Relaxed crystal structures

RbSb2Se4 (P-1), relaxed in r2SCAN:
{"group": "P-1", "cell": {"a": 6.798, "b": 7.008, "c": 9.726, "alpha": 80.5, "beta": 85.91, "gamma": 75.9}, "sites": [["Rb", "2i", 0.1911, 0.175, 0.0706], ["Sb", "2i", 0.1534, 0.1862, 0.5482], ["Sb", "2i", 0.4165, 0.6012, 0.6709], ["Se", "2i", 0.0853, 0.4801, 0.7241], ["Se", "2i", 0.2097, 0.8494, 0.3912], ["Se", "2i", 0.3105, 0.9342, 0.7711], ["Se", "2i", 0.402, 0.5855, 0.0881]]}

Re4As6Se3 (R3m), relaxed in r2SCAN:
{"group": "R3m", "cell": {"a": 7.095, "c": 17.389}, "sites": [["Re", "3a", 0, 0, 0], ["Re", "9b", 0.1334, 0.8666, 0.8666], ["As", "3a", 0, 0, 0.2556], ["As", "3a", 0, 0, 0.3986], ["As", "3a", 0, 0, 0.7616], ["As", "9b", 0.1421, 0.8579, 0.1141], ["Se", "9b", 0.1506, 0.8494, 0.6118]]}

Cd2As3I (C2/c), relaxed in r2SCAN:
{"group": "C2/c", "cell": {"a": 8.522, "b": 9.674, "c": 8.053, "beta": 100.45}, "sites": [["Cd", "8f", 0.244, 0.1436, 0.2873], ["As", "4e", 0, 0.7905, 0.25], ["As", "8f", 0.1229, 0.0474, 0.9681], ["I", "4e", 0, 0.3725, 0.25]]}

CuAuS (Cmcm), relaxed in r2SCAN:
{"group": "Cmcm", "cell": {"a": 4.121, "b": 8.576, "c": 6.991}, "sites": [["Cu", "4c", 0, 0.2377, 0.25], ["Au", "4a", 0, 0, 0], ["S", "4c", 0, 0.8218, 0.25]]}

CuAuS (Pbcm), relaxed in r2SCAN:
{"group": "Pbcm", "cell": {"a": 4.408, "b": 7.688, "c": 7.143}, "sites": [["Cu", "4a", 0, 0, 0], ["Au", "4d", 0.4665, 0.1359, 0.25], ["S", "4d", 0.2079, 0.3986, 0.25]]}
